Relaxed point defects in GaIn3P4 (P-4m2)

Each is one defect in a periodic cell, named by the atoms that it adds and removes. Nearby atoms may have rearranged, and its site needn't be the most stable one. Unless it was free, the lattice is the bulk crystal's, which may come from another functional.

One P vacancy (Ga8In24P31, charge -3), relaxed in r2SCAN+rVV10:
63
Lattice="8.1428 8.1428 0 -8.1428 8.1428 0 0 0 11.6084" pbc="T T T"
Ga -4.048 4.052 0.044
Ga -0.003 4.08 0.003
Ga 4.057 4.058 0.02
Ga -0.001 8.144 0.017
Ga 0.012 12.207 0.01
Ga -4.103 8.132 0.058
P 6.109 8.099 1.202
P -1.999 3.952 1.349
P 2.037 4.078 1.261
P -2.024 8.113 1.312
P 2.043 8.169 1.288
P -6.127 8.259 1.344
P -2.024 12.177 1.291
P 2.035 12.237 1.309
In -2.006 6.033 2.81
In 2.011 6.102 2.786
In -6.144 6.179 2.801
In 2.073 10.201 2.844
In -2.013 14.253 2.777
In -2.101 10.15 2.853
In -1.572 1.792 2.962
In 1.515 2.214 3.023
P -4.211 10.191 4.244
P 4.212 10.155 4.208
P -4.07 6.109 4.295
P 4.077 6.11 4.288
P -0.004 10.18 4.314
P -0.015 14.449 4.344
P 0.015 5.932 4.355
In -0.31 0.623 5.545
In 0.285 3.565 5.655
In -3.938 4.023 5.768
In -0.049 8.061 5.785
In -4.173 8.183 5.796
In 4.056 8.174 5.792
In -4.025 12.19 5.794
In 0.055 12.313 5.767
P -1.856 4.057 7.227
P -6.281 8.187 7.21
P -2.095 8.134 7.291
P 6.068 8.134 7.329
P 1.999 8.153 7.293
P -1.969 12.214 7.301
P 2.12 12.23 7.256
P 2.143 4.097 7.371
In -6.109 6.152 8.747
In -2.053 2.06 8.784
In -2.063 6.061 8.776
In 2.029 6.129 8.83
In 6.09 6.111 8.821
In -6.086 10.156 8.802
In -2.046 10.168 8.805
In 2.022 10.209 8.784
P -0.003 2.036 10.313
P -4.08 6.102 10.339
P -0.028 6.125 10.322
P 4.066 6.094 10.342
P -0.001 10.175 10.323
P 4.054 10.192 10.319
P 0.018 14.223 10.305
P -4.06 10.152 10.352
Ga -8.112 8.126 11.596
Ga 4.076 8.142 11.59

One P vacancy (Ga8In24P31, charge +1), loosely relaxed in r2SCAN+rVV10:
63
Lattice="8.1428 8.1428 0 -8.1428 8.1428 0 0 0 11.6084" pbc="T T T"
Ga 0.002 8.147 0.002
Ga 4.048 8.158 0.017
Ga 0 12.209 0.002
Ga 4.055 12.2 0.019
P 2.028 4.129 1.238
P -6.109 8.088 1.241
P -2.005 4.066 1.308
P -2.019 8.14 1.292
P 2.029 8.141 1.296
P 6.142 8.148 1.304
P -2.021 12.219 1.293
P 2.03 12.215 1.294
In -5.798 10.18 2.551
In -2.034 6.108 2.81
In 2.014 6.119 2.829
In -2.016 10.178 2.804
In 2.048 10.179 2.801
In 2.012 14.236 2.827
In -2.028 14.251 2.808
In -2 2.033 2.855
P -0.012 5.952 4.331
P -4.077 6.102 4.298
P 4.071 6.12 4.295
P -4.073 10.182 4.342
P 0.011 10.173 4.328
P 4.095 10.182 4.327
P -0.01 14.401 4.335
In -0.037 0.332 5.703
In -0.038 3.733 5.7
In -4.078 4.08 5.83
In 4.043 4.112 5.824
In -4.094 8.111 5.828
In -0.007 8.066 5.81
In 4.068 8.142 5.829
In -0.009 12.281 5.807
P -2.017 4.041 7.286
P 1.984 4.031 7.278
P -2.043 8.141 7.306
P 2.027 8.139 7.313
P -6.156 8.182 7.277
P 6.126 8.175 7.289
P -2.047 12.218 7.3
P 2.023 12.222 7.313
In -2.019 6.094 8.788
In 2.005 6.093 8.799
In -6.098 10.179 8.828
In -2.032 10.182 8.807
In 2.008 10.18 8.814
In 6.063 10.18 8.828
In -2.02 14.263 8.786
In 2.003 14.266 8.8
P -0.014 2.035 10.319
P -4.064 6.099 10.312
P -0.007 6.109 10.332
P 4.078 6.118 10.314
P -4.058 10.182 10.33
P -0.009 10.178 10.337
P 4.04 10.179 10.348
P -0.01 14.247 10.332
Ga -0.021 4.065 11.581
Ga -4.027 8.134 11.586
Ga 8.13 8.149 11.583
Ga -4.031 12.229 11.591

One P vacancy (Ga8In24P31, charge -1), relaxed in r2SCAN+rVV10:
63
Lattice="8.1428 8.1428 0 -8.1428 8.1428 0 0 0 11.6084" pbc="T T T"
Ga -4.045 8.132 0.023
Ga 4.065 8.146 0.032
Ga 0.011 8.158 0.03
Ga -4.052 12.228 0.024
Ga 0.012 12.194 0.029
Ga 4.067 12.215 0.033
P 2.04 4.076 1.236
P -6.098 8.14 1.235
P 6.148 8.138 1.249
P -1.997 4.078 1.253
P -2.015 8.13 1.327
P 2.039 8.128 1.333
P -2.017 12.227 1.323
P 2.04 12.23 1.333
In -1.472 2.035 2.73
In 1.533 2.036 2.714
In -2.004 6.065 2.83
In 1.993 6.052 2.826
In -6.15 6.164 2.824
In 6.139 6.15 2.826
In -2.148 10.181 2.841
In 2.147 10.179 2.845
P -4.353 10.18 4.198
P 4.379 10.179 4.177
P -4.075 6.106 4.294
P 4.07 6.108 4.293
P 0.002 10.181 4.296
P -0.006 5.827 4.393
P -0.006 14.533 4.391
In -4.013 4.023 5.759
In 4.008 4.035 5.766
In -0.005 8.039 5.761
In -4.138 8.18 5.764
In 4.13 8.191 5.757
In -0.004 12.322 5.762
In -0.045 0.517 5.859
In -0.044 3.553 5.858
P -2.06 8.159 7.248
P 2.06 8.154 7.243
P -2.058 12.2 7.25
P 2.06 12.203 7.245
P 2.016 4.053 7.324
P -6.127 8.162 7.325
P -2.045 4.068 7.353
P 6.096 8.147 7.353
In -2.056 6.14 8.791
In 2.039 6.129 8.78
In -2.032 10.179 8.788
In 2.015 10.178 8.781
In -2.058 14.22 8.794
In 2.041 14.228 8.78
In -6.062 10.18 8.857
In 6.053 10.179 8.863
P 0 2.035 10.324
P -4.071 6.105 10.332
P 4.069 6.112 10.332
P -0.002 6.165 10.291
P -0.002 10.176 10.33
P 0 14.189 10.29
P -4.026 10.18 10.365
P 4.017 10.181 10.367
Ga 0.019 4.122 11.557
Ga 0.026 16.233 11.555

One P vacancy (Ga8In24P31, charge -2, atomic moments summing to 0.5 μB), relaxed in r2SCAN+rVV10:
63
Lattice="8.1428 8.1428 0 -8.1428 8.1428 0 0 0 11.6084" pbc="T T T"
Ga 4.072 4.074 0.031
Ga -4.073 8.14 0.033
Ga 4.06 8.146 0.011
Ga 0.004 8.152 0.023
Ga 0.005 12.202 0.021
Ga 4.066 12.215 0.014
P -2.018 4.051 1.243
P 6.121 8.165 1.238
P 2.029 4.034 1.262
P -2.021 8.135 1.317
P 2.031 8.134 1.316
P -6.114 8.181 1.268
P -2.019 12.223 1.316
P 2.033 12.223 1.313
In -1.544 2.034 2.834
In 2.004 6.048 2.798
In -2.016 6.05 2.798
In -6.14 6.164 2.798
In 6.127 6.165 2.795
In 2.105 10.179 2.85
In 1.518 2.038 2.892
In -2.112 10.179 2.853
P -4.262 10.177 4.218
P 4.289 10.178 4.188
P -4.072 6.108 4.29
P 4.072 6.107 4.291
P 0.004 10.181 4.314
P -0.004 5.835 4.361
P -0.006 14.524 4.361
In -0.006 0.544 5.791
In -0.002 3.523 5.783
In -4.013 4.027 5.763
In 0 8.029 5.771
In -4.104 8.18 5.774
In 4.129 8.187 5.764
In -4.103 12.176 5.775
In 0.004 12.332 5.771
P -2.011 4.068 7.316
P 2.032 4.059 7.317
P -2.042 8.144 7.277
P 2.063 8.143 7.255
P 6.129 8.146 7.322
P -6.111 8.157 7.318
P -2.041 12.214 7.274
P 2.066 12.216 7.257
In -2.057 6.11 8.801
In 2.033 6.118 8.787
In 6.087 6.102 8.804
In -6.066 10.18 8.842
In -2.031 10.18 8.794
In 2.009 10.179 8.773
In 6.06 10.181 8.829
In 2.033 14.242 8.789
P -0.006 2.037 10.309
P -4.08 6.114 10.332
P -0.003 6.147 10.303
P 4.062 6.103 10.332
P 0 10.176 10.327
P 4.021 10.181 10.337
P -0.001 14.212 10.306
P -4.032 10.178 10.357
Ga 0.014 4.103 11.571
Ga 0.016 16.258 11.573

One Ga vacancy (Ga7In24P32, charge -3), relaxed in r2SCAN+rVV10:
63
Lattice="8.1428 8.1428 0 -8.1428 8.1428 0 0 0 11.6084" pbc="T T T"
Ga -4.066 4.074 -0.001
Ga 0.017 8.144 0.003
Ga -4.067 12.214 0
Ga -4.082 8.144 0.097
Ga 4.13 8.143 0.068
P 6.242 8.144 1.09
P -6.149 8.144 1.153
P -2.022 4.074 1.274
P 2.033 4.069 1.269
P -1.989 8.145 1.29
P 2.042 8.145 1.274
P -2.022 12.215 1.273
P 2.033 12.219 1.268
In -6.087 6.2 2.709
In 6.106 6.217 2.683
In -6.087 10.088 2.71
In 6.107 10.072 2.684
In -2.053 6.097 2.797
In 2.058 6.1 2.785
In -2.053 10.192 2.798
In 2.058 10.189 2.785
P 0.006 2.018 4.248
P 0.006 14.271 4.246
P -4.086 6.113 4.311
P 0.01 6.103 4.292
P 4.109 6.113 4.284
P -4.086 10.176 4.311
P 0.01 10.186 4.293
P 4.11 10.176 4.284
In 0 4.038 5.782
In 4.063 4.082 5.797
In -4.127 8.144 5.838
In -0.004 8.144 5.807
In 4.112 8.145 5.811
In 8.14 8.144 5.801
In 4.063 12.208 5.797
In 0.001 12.251 5.782
P -2.037 4.065 7.292
P 2.034 4.052 7.304
P -2.049 8.144 7.31
P 2.053 8.145 7.302
P -2.036 12.223 7.292
P 2.034 12.236 7.304
P -6.142 8.146 7.372
P 6.128 8.145 7.353
In -2.07 6.094 8.821
In 2.04 6.094 8.813
In -2.069 10.194 8.822
In 2.04 10.195 8.815
In -1.956 2.065 8.886
In 1.91 2.055 8.919
In -1.956 14.224 8.885
In 1.909 14.236 8.919
P -4.092 6.12 10.341
P -0.008 6.146 10.314
P 4.071 6.111 10.327
P -0.009 10.143 10.315
P -4.091 10.169 10.342
P 4.07 10.176 10.329
P -0.039 1.998 10.477
P -0.04 14.292 10.477
Ga 0 4.071 11.523
Ga 0 12.219 11.523

One Ga vacancy (Ga7In24P32, charge -2, atomic moments summing to 0.5 μB), relaxed in r2SCAN+rVV10:
63
Lattice="8.1428 8.1428 0 -8.1428 8.1428 0 0 0 11.6084" pbc="T T T"
Ga -4.025 8.144 0.014
Ga 4.116 8.144 0.075
P 6.225 8.144 1.091
P -6.032 8.144 1.231
P -2.022 4.073 1.268
P 2.034 4.093 1.262
P -1.994 8.144 1.292
P 2.032 8.145 1.278
P -2.022 12.217 1.269
P 2.034 12.195 1.261
In 2.008 2.023 2.738
In 6.086 6.213 2.681
In 6.086 10.076 2.681
In 2.008 14.265 2.737
In -2.055 6.091 2.792
In 2.053 6.112 2.797
In -2.055 10.197 2.792
In 2.053 10.177 2.797
P -0.027 2.017 4.256
P -4.094 6.117 4.296
P 0 6.103 4.293
P 4.103 6.114 4.291
P -4.094 10.172 4.296
P 0 10.187 4.292
P 4.103 10.175 4.291
P -0.026 14.271 4.256
In -0.002 0.001 5.808
In -0.006 4.043 5.785
In 4.065 4.083 5.8
In -4.129 8.144 5.83
In -0.003 8.145 5.804
In 4.106 8.144 5.817
In -0.005 12.246 5.786
In 4.065 12.206 5.799
P -2.032 4.05 7.306
P 2.032 4.055 7.298
P -2.052 8.144 7.298
P 2.048 8.144 7.302
P -2.032 12.239 7.307
P 2.032 12.235 7.298
P -6.137 8.145 7.365
P 6.13 8.145 7.357
In -2.057 6.096 8.806
In 2.041 6.095 8.809
In -2.056 10.193 8.806
In 2.041 10.194 8.808
In -1.963 2.04 8.906
In 1.928 2.056 8.898
In -1.963 14.25 8.906
In 1.928 14.234 8.898
P -4.082 6.11 10.321
P -0.008 6.145 10.306
P 4.067 6.113 10.334
P -0.007 10.144 10.307
P -4.082 10.177 10.32
P 4.066 10.175 10.333
P -0.004 1.999 10.486
P -0.004 14.291 10.486
Ga 0.001 4.084 11.532
Ga 0.001 12.205 11.532
Ga -4.062 4.073 11.605
Ga 0.015 8.144 11.606
Ga -4.062 12.214 11.605

One In vacancy (Ga8In23P32, charge -3), relaxed in r2SCAN+rVV10:
63
Lattice="8.1428 8.1428 0 -8.1428 8.1428 0 0 0 11.6084" pbc="T T T"
Ga -8.141 8.14 0.002
Ga -4.095 8.139 0.016
P -2.03 4.066 1.281
P 2.043 4.057 1.285
P -6.115 8.139 1.311
P -2.035 8.141 1.288
P 2.053 8.14 1.269
P 6.117 8.139 1.301
P -2.032 12.214 1.281
P 2.043 12.222 1.284
In -2.07 6.098 2.823
In 2.039 6.101 2.806
In -2.071 10.182 2.823
In 2.04 10.178 2.806
In -1.935 2.042 2.86
In 1.891 2.038 2.879
In -1.934 14.237 2.862
In 1.891 14.24 2.879
P -4.117 6.128 4.31
P -0.005 6.09 4.307
P 4.088 6.119 4.295
P -4.118 10.151 4.31
P -0.004 10.189 4.306
P 4.089 10.16 4.297
P -0.032 1.78 4.459
P -0.031 14.499 4.46
In -0.008 3.939 5.72
In -0.008 12.339 5.72
In 4.066 4.069 5.803
In 0.004 8.14 5.812
In 4.065 12.211 5.803
In -4.254 8.139 5.911
In 4.264 8.139 5.878
P 6.489 8.139 7.075
P -6.413 8.14 7.194
P -2.02 4.049 7.303
P 2.015 4.047 7.302
P -2.065 8.14 7.288
P 2.092 8.139 7.272
P -2.02 12.23 7.303
P 2.015 12.231 7.302
In 6.129 6.242 8.703
In 6.129 10.037 8.702
In -2.053 6.095 8.798
In 2.048 6.099 8.79
In -6.113 6.209 8.752
In -6.112 10.07 8.752
In -2.053 10.185 8.797
In 2.047 10.179 8.79
P -0.006 2.033 10.312
P -4.086 6.105 10.327
P 0.001 6.103 10.317
P 4.106 6.11 10.295
P -4.086 10.174 10.328
P 0.001 10.175 10.317
P 4.105 10.17 10.294
P -0.006 14.246 10.312
Ga 0.005 4.054 11.604
Ga 4.076 4.076 11.599
Ga 0.003 8.14 11.606
Ga 4.108 8.14 11.595
Ga 0.005 12.223 11.605
Ga 4.077 12.204 11.599

One In vacancy (Ga8In23P32, charge -2, atomic moments summing to 0.5 μB), relaxed in r2SCAN+rVV10:
63
Lattice="8.1428 8.1428 0 -8.1428 8.1428 0 0 0 11.6084" pbc="T T T"
Ga -4.061 8.139 0.009
P -2.024 4.061 1.286
P 2.037 4.059 1.286
P -6.096 8.139 1.276
P -2.019 8.141 1.3
P 2.04 8.139 1.281
P 6.103 8.138 1.261
P -2.024 12.218 1.284
P 2.039 12.221 1.286
In -1.991 2.012 2.828
In 1.949 2.017 2.841
In -2.064 6.093 2.826
In 2.034 6.097 2.812
In -2.065 10.188 2.827
In 2.035 10.182 2.811
In -1.99 14.265 2.829
In 1.949 14.263 2.842
P -4.105 6.135 4.314
P -0.005 6.05 4.323
P 4.078 6.127 4.304
P -4.107 10.144 4.315
P -0.005 10.229 4.321
P 4.078 10.153 4.304
P -0.028 1.778 4.385
P -0.027 14.501 4.386
In -0.008 3.909 5.796
In 4.062 4.068 5.791
In 0.004 8.141 5.819
In 4.063 12.212 5.791
In -0.009 12.369 5.796
In -4.244 8.139 5.922
In 4.251 8.14 5.893
P 6.479 8.14 7.077
P -6.411 8.14 7.186
P -2.041 4.035 7.312
P 2.032 4.031 7.316
P -2.06 8.14 7.291
P 2.085 8.14 7.279
P -2.042 12.243 7.313
P 2.032 12.248 7.315
In 6.118 6.25 8.717
In 6.117 10.029 8.717
In -2.045 6.094 8.799
In 2.04 6.097 8.793
In -6.105 6.222 8.767
In -6.105 10.057 8.767
In -2.045 10.185 8.8
In 2.039 10.182 8.792
P -0.008 2.03 10.306
P -4.073 6.104 10.33
P 0.001 6.099 10.322
P 4.093 6.108 10.299
P -4.073 10.174 10.33
P 0.001 10.18 10.323
P 4.091 10.17 10.298
P -0.007 14.248 10.306
Ga 0.004 4.047 11.6
Ga 4.077 4.076 11.601
Ga -8.136 8.14 11.592
Ga 0.004 8.14 11.606
Ga 4.077 8.138 11.586
Ga 0.006 12.231 11.601
Ga 4.078 12.202 11.6

One interstitial P atom (Ga8In24P33, charge +1), loosely relaxed in r2SCAN+rVV10:
65
Lattice="8.1428 8.1428 0 -8.1428 8.1428 0 0 0 11.6084" pbc="T T T"
Ga -4.071 8.111 0.015
Ga 4.083 8.117 0.009
Ga -0.019 8.258 0.032
Ga -0.05 12.161 0.018
Ga -0.759 4.685 0.079
P 0.477 2.874 0.609
P 6.151 8.129 1.232
P 2.335 3.83 1.322
P -6.067 8.068 1.322
P 2.037 8.098 1.266
P -2.045 8.176 1.302
P -2.016 12.215 1.31
P 1.899 12.155 1.333
P -2.526 4.239 1.44
In -1.916 2.072 2.678
In 1.985 6.014 2.717
In 6.082 6.131 2.801
In 2.101 10.109 2.831
In -1.99 10.193 2.825
In 1.999 14.186 2.842
In -2.166 6.256 2.942
In -5.947 10.013 2.973
P 0.046 2.034 4.293
P -0.02 6.052 4.264
P 4.021 6.09 4.263
P 0.057 10.148 4.307
P 4.184 10.136 4.266
P -0.046 14.249 4.327
P -4.164 6.092 4.417
P -3.939 10.134 4.423
In 0.003 4.045 5.818
In 4.093 4.094 5.814
In 0.039 8.095 5.778
In 4.074 8.13 5.81
In 8.09 8.156 5.812
In 4.104 12.131 5.821
In 0.015 12.19 5.801
In -4.087 8.113 5.897
P 2.048 4.066 7.313
P -6.154 8.122 7.306
P -1.999 8.134 7.277
P 2.042 8.097 7.325
P -2.016 12.226 7.304
P 2.057 12.167 7.295
P -2.005 4.06 7.351
P 6.1 8.178 7.372
In -2.133 6.144 8.769
In 2.044 6.061 8.846
In 2.048 10.145 8.808
In -5.972 10.157 8.753
In -1.987 10.166 8.766
In -2.038 14.245 8.812
In 1.995 14.217 8.771
In -2.018 2.072 8.916
P 0.192 1.794 10.321
P -4.141 6.109 10.307
P 4.078 6.076 10.337
P -0.081 6.321 10.27
P -3.99 10.12 10.303
P 0.008 10.2 10.316
P -0.005 14.12 10.313
P 4.052 10.181 10.373
Ga -3.914 12.155 11.532
Ga 3.797 12.245 11.586
Ga 0.064 16.076 11.605

One interstitial P atom (Ga8In24P33, charge +3), relaxed in r2SCAN+rVV10:
65
Lattice="8.1428 8.1428 0 -8.1428 8.1428 0 0 0 11.6084" pbc="T T T"
Ga 4.2 4.2 0.009
Ga -3.934 8.019 0.011
Ga 0.014 8.153 0.002
Ga 4.066 8.161 0.001
Ga 0.014 12.203 0.001
Ga 4.072 12.206 -0.001
P 2.058 3.982 1.223
P -6.084 8.233 1.222
P -2.066 4.071 1.293
P -1.979 8.138 1.304
P 6.073 8.144 1.294
P 2.041 8.152 1.266
P -1.982 12.224 1.299
P 2.044 12.205 1.261
In -2.037 6.102 2.801
In 6.104 6.112 2.802
In 2.038 6.19 2.845
In -2.026 10.182 2.792
In 2.03 10.179 2.817
In 6.082 10.18 2.793
In 2.037 14.153 2.851
In 2.028 2.039 3.042
P -4.061 6.1 4.293
P -0.01 6.104 4.292
P 4.081 6.113 4.294
P -4.007 10.178 4.347
P -0.005 10.179 4.3
P 4.07 10.182 4.301
P -0.012 14.252 4.294
P -0.073 2.036 4.35
In -0.029 4.097 5.806
In 4.089 4.095 5.8
In -4.055 8.118 5.799
In 8.111 8.118 5.805
In 0.008 8.151 5.801
In 4.055 8.156 5.807
In 0.01 12.205 5.806
In 4.057 12.203 5.812
P -2.037 4.087 7.317
P 2.036 4.143 7.258
P -6.108 8.075 7.255
P -2.042 8.113 7.306
P 2.032 8.146 7.309
P 6.102 8.123 7.315
P -2.041 12.239 7.309
P 2.033 12.215 7.315
In 2.021 2.037 8.555
In -1.942 10.175 8.727
In 6.014 10.175 8.748
In -2.042 6.106 8.823
In 2.028 6.129 8.818
In 6.097 6.105 8.825
In 2.024 10.179 8.805
In 2.029 14.236 8.82
P -4.075 6.067 10.318
P -0.004 6.157 10.314
P 4.065 6.156 10.32
P 4.063 10.183 10.347
P -0.005 14.202 10.315
P 0.099 2.037 10.361
P -4.156 10.18 10.387
P -0.011 10.178 10.354
Ga -0.104 4.195 11.606
P -6.099 10.167 11.6
Ga -0.114 16.165 11.603

One interstitial P atom (Ga8In24P33, charge -1), loosely relaxed in r2SCAN+rVV10:
65
Lattice="8.1428 8.1428 0 -8.1428 8.1428 0 0 0 11.6084" pbc="T T T"
Ga 0.041 4.118 0.004
Ga 0.016 12.271 0.029
Ga -7.762 8.264 0.051
P 5.649 7.221 0.531
P -2.023 4.12 1.251
P 2.069 4.104 1.291
P -1.949 8.117 1.297
P -5.785 8.191 1.324
P 1.898 8.202 1.322
P -2.017 12.147 1.291
P 2.055 12.27 1.3
P 7.072 8.265 1.839
In -1.962 2.179 2.847
In -2.035 6.105 2.817
In 2.036 6.142 2.797
In -6.127 6.168 2.825
In -1.987 10.137 2.797
In -6.038 10.223 2.829
In 2.032 10.244 2.821
In -2.106 14.161 2.832
P -4.062 6.118 4.322
P 0.006 6.108 4.319
P 4.046 6.146 4.347
P -3.998 10.213 4.332
P 0.021 10.209 4.34
P 4.108 10.192 4.284
P -0.008 14.21 4.346
P 0.084 2.094 4.357
In 0.001 0.005 5.793
In -4.026 4.079 5.819
In 0.048 4.088 5.849
In -4.051 8.163 5.824
In 0.009 8.158 5.801
In 4.092 8.184 5.845
In -3.999 12.245 5.841
In 0.061 12.231 5.874
P 2.08 4.042 7.29
P -1.998 4.056 7.34
P -6.098 8.135 7.305
P -2.011 8.166 7.324
P 2.036 8.158 7.313
P 6.128 8.166 7.345
P 2.097 12.222 7.337
P -1.982 12.289 7.361
In 1.981 6.063 8.742
In -6.108 6.114 8.845
In -2.027 6.111 8.807
In -6.073 10.169 8.809
In -2.022 10.228 8.806
In 2.021 10.198 8.818
In 6.088 6.179 8.932
In 6.11 10.166 8.89
P 0.055 2.084 10.34
P -4.039 6.148 10.325
P 0 6.145 10.325
P 3.942 6.061 10.263
P -4.038 10.179 10.33
P 0.001 10.233 10.337
P 4.027 10.253 10.344
P 0.04 14.339 10.395
Ga 3.76 8.209 11.545
Ga -4.079 4.139 11.603
Ga 4.089 4.087 11.585
Ga -3.891 8.16 11.597
Ga -0.02 8.188 11.588

One interstitial P atom (Ga8In24P33, charge -3), loosely relaxed in r2SCAN+rVV10:
65
Lattice="8.1428 8.1428 0 -8.1428 8.1428 0 0 0 11.6084" pbc="T T T"
Ga -4.088 4.09 0.008
Ga 0.011 4.078 0.014
Ga 4.057 4.061 0.002
Ga -0.017 8.143 0.002
Ga 0.012 12.212 0.01
Ga -8.115 8.14 0.171
P 5.614 8.153 0.816
P -5.714 8.141 1.159
P -2.03 4.041 1.284
P 2.033 4.036 1.312
P 1.884 8.144 1.333
P -1.922 8.151 1.33
P -2.03 12.245 1.277
P 2.027 12.256 1.315
P 7.998 8.09 2.458
In 6.128 6.322 2.574
In 6.158 9.956 2.588
In -2.038 6.074 2.82
In 2.045 6.078 2.824
In -6.209 6.233 2.81
In -6.16 10.053 2.797
In -2.016 10.225 2.829
In 2.055 10.211 2.821
P 4.15 6.126 4.245
P 4.161 10.163 4.244
P -4.086 6.108 4.313
P 0.007 6.081 4.341
P -4.064 10.182 4.318
P -0.017 2.151 4.416
P 0.026 10.204 4.351
P -0.049 14.094 4.455
In -3.986 4.049 5.785
In -4.065 8.141 5.828
In -0.001 8.139 5.784
In 4.1 8.146 5.786
In -3.982 12.242 5.79
In -0.008 16.27 5.768
In 0.068 4.083 5.921
In 0.072 12.182 5.962
P 2.129 4.049 7.326
P -6.112 8.142 7.33
P -2.018 8.14 7.323
P 2.041 8.14 7.281
P 2.141 12.236 7.341
P -2.001 4.038 7.368
P 6.108 8.147 7.352
P -2.012 12.242 7.385
In -2.031 6.084 8.808
In 1.993 6.074 8.756
In -2.035 10.193 8.811
In 1.989 10.203 8.758
In -6.099 6.129 8.871
In 6.074 6.149 8.913
In 6.073 10.143 8.916
In -6.108 10.161 8.863
P -4.018 6.114 10.331
P -0.001 6.113 10.329
P 3.947 6.055 10.295
P -4.027 10.186 10.321
P -0.004 10.173 10.329
P 3.943 10.242 10.293
P 0.004 2.017 10.395
P 0.006 14.27 10.389
Ga 3.651 8.15 11.442
Ga -3.811 8.158 11.565

One interstitial P atom (Ga8In24P33, charge +2, atomic moments summing to 0.5 μB), loosely relaxed in r2SCAN+rVV10:
65
Lattice="8.1428 8.1428 0 -8.1428 8.1428 0 0 0 11.6084" pbc="T T T"
P 1.636 2.036 0.299
P 2.072 4.016 1.253
P -2.063 4.09 1.284
P -1.985 8.144 1.262
P 2.047 8.139 1.272
P 6.075 8.127 1.278
P -6.076 8.196 1.251
P -1.988 12.214 1.267
P 2.049 12.221 1.267
In -2.013 2.035 2.754
In -2.05 6.131 2.787
In -1.984 10.178 2.76
In 2.062 10.182 2.8
In -2.051 14.231 2.786
In 2.008 6.186 2.866
In 2.008 14.171 2.865
In -6.057 10.176 3.112
P -4.07 6.119 4.289
P -0.037 6.107 4.306
P 4.073 6.097 4.29
P 0.029 10.179 4.285
P 4.114 10.182 4.272
P -0.037 14.252 4.306
P -0.054 2.037 4.351
P -3.935 10.179 4.366
In -0.017 4.094 5.824
In -4.034 8.12 5.834
In 0.009 8.158 5.803
In 4.077 8.154 5.781
In -4.035 12.238 5.832
In 0.009 12.2 5.803
In 4.076 12.208 5.784
In -0.018 16.265 5.823
P -2.041 4.087 7.315
P 2.043 4.1 7.274
P -6.1 8.118 7.273
P -2.011 8.146 7.318
P 2.055 8.148 7.285
P 6.101 8.125 7.315
P -2.011 12.212 7.316
P 2.053 12.21 7.288
In -6.078 10.18 8.693
In -6.085 6.097 8.786
In -2.043 6.124 8.807
In 2.058 6.12 8.785
In -2.027 10.179 8.819
In 2.031 10.178 8.788
In 5.984 10.177 8.75
In -2.048 14.231 8.808
P 0.024 2.037 10.321
P -4.068 6.09 10.316
P 4.072 6.119 10.319
P 0.015 6.183 10.282
P -4.09 10.175 10.322
P 0.016 10.182 10.321
P 0.013 14.175 10.28
P 4.045 10.179 10.351
Ga -4.075 4.077 11.596
Ga -0.12 4.234 11.573
Ga -3.976 8.108 11.573
Ga 4.061 8.136 11.594
Ga 0.029 8.176 11.592
Ga -3.975 12.24 11.572
Ga 0.025 12.187 11.595
Ga -0.124 16.124 11.57

One interstitial P atom (Ga8In24P33, charge -2, atomic moments summing to 0.6 μB), loosely relaxed in r2SCAN+rVV10:
65
Lattice="8.1428 8.1428 0 -8.1428 8.1428 0 0 0 11.6084" pbc="T T T"
Ga 0.02 4.079 0.007
Ga -3.823 8.147 0.002
Ga -0.022 8.144 0
Ga 0.022 12.21 0.004
Ga -8.038 8.141 0.063
P 5.71 8.165 0.867
P -5.766 8.145 1.184
P -2.023 4.068 1.27
P 2.041 4.054 1.301
P -1.921 8.149 1.349
P -2.024 12.222 1.262
P 2.039 12.235 1.301
P 1.872 8.143 1.357
P 7.863 8.104 2.316
In 6.096 6.228 2.619
In 6.11 10.055 2.628
In -2.028 6.075 2.834
In 2.02 6.077 2.837
In -6.171 6.187 2.786
In -6.147 10.101 2.783
In -2.016 10.221 2.837
In 2.027 10.211 2.836
P -4.085 6.101 4.31
P 4.124 6.126 4.258
P -4.073 10.188 4.312
P 4.128 10.165 4.259
P -0.013 2.124 4.377
P 0 6.07 4.363
P 0.01 10.215 4.368
P -0.026 14.137 4.397
In -4.001 4.053 5.796
In -4.071 8.143 5.817
In -0.002 8.141 5.798
In 4.091 8.145 5.797
In -4 12.237 5.795
In -0.005 16.276 5.771
In 0.075 4.053 5.923
In 0.081 12.221 5.946
P 2.127 4.053 7.343
P -6.113 8.143 7.32
P -2.028 8.142 7.318
P 2.042 8.142 7.295
P 6.111 8.144 7.336
P -2.006 4.037 7.361
P -2.011 12.246 7.365
P 2.135 12.229 7.356
In -2.033 6.087 8.806
In 2.007 6.086 8.779
In -2.034 10.196 8.807
In 2.009 10.193 8.784
In -6.086 6.13 8.861
In 6.072 6.145 8.892
In 6.071 10.14 8.897
In -6.09 10.157 8.858
P -4.021 6.119 10.343
P -0.002 6.115 10.33
P 3.973 6.077 10.32
P -4.025 10.169 10.337
P -0.004 10.172 10.329
P 3.974 10.203 10.327
P 0.007 2.03 10.367
P 0.008 14.259 10.363
Ga 3.683 8.136 11.527
Ga -4.077 4.082 11.606
Ga -4.08 12.201 11.601
